Relaxed crystal structures

Rb2NaCrF5 (P4/mmm), relaxed in r2SCAN+U:
{"group": "P4/mmm", "cell": {"a": 6.024, "c": 4.261}, "sites": [["Cr", "1a", 0, 0, 0], ["Na", "1c", 0.5, 0.5, 0], ["Rb", "2e", 0, 0.5, 0.5], ["F", "4j", 0.2252, 0.2252, 0], ["F", "1d", 0.5, 0.5, 0.5]]}

Rb2NaCrF5 (P4/mmm), relaxed in r2SCAN:
{"group": "P4/mmm", "cell": {"a": 6.014, "c": 4.267}, "sites": [["Cr", "1a", 0, 0, 0], ["Na", "1c", 0.5, 0.5, 0], ["Rb", "2e", 0, 0.5, 0.5], ["F", "4j", 0.2248, 0.2248, 0], ["F", "1d", 0.5, 0.5, 0.5]]}

LuCrF5 (P4/mmm), relaxed in r2SCAN+U:
{"group": "P4/mmm", "cell": {"a": 5.746, "c": 4.265}, "sites": [["Cr", "1a", 0, 0, 0], ["Lu", "1c", 0.5, 0.5, 0], ["F", "4j", 0.2383, 0.2383, 0], ["F", "1d", 0.5, 0.5, 0.5]]}

BaCrF4 (C2/m), relaxed in r2SCAN+U:
{"group": "C2/m", "cell": {"a": 8.548, "b": 3.956, "c": 6.131, "beta": 112.34}, "sites": [["Cr", "2a", 0, 0, 0], ["Ba", "2d", 0, 0.5, 0.5], ["F", "4i", 0.1627, 0, 0.3235], ["F", "4i", 0.15, 0, 0.8309]]}

RbTlCrF4 (I-4m2), relaxed in r2SCAN+U:
{"group": "I-4m2", "cell": {"a": 6.567, "c": 6.331}, "sites": [["Cr", "2a", 0, 0, 0], ["Tl", "2b", 0, 0, 0.5], ["Rb", "2c", 0, 0.5, 0.25], ["F", "8g", 0.2071, 0.2071, 0]]}

Rb2NaCrF5 (P4/mmm), relaxed in HSE06:
{"group": "P4/mmm", "cell": {"a": 6.12, "c": 4.282}, "sites": [["Cr", "1a", 0, 0, 0], ["Na", "1c", 0.5, 0.5, 0], ["Rb", "2e", 0, 0.5, 0.5], ["F", "4j", 0.2214, 0.2214, 0], ["F", "1d", 0.5, 0.5, 0.5]]}
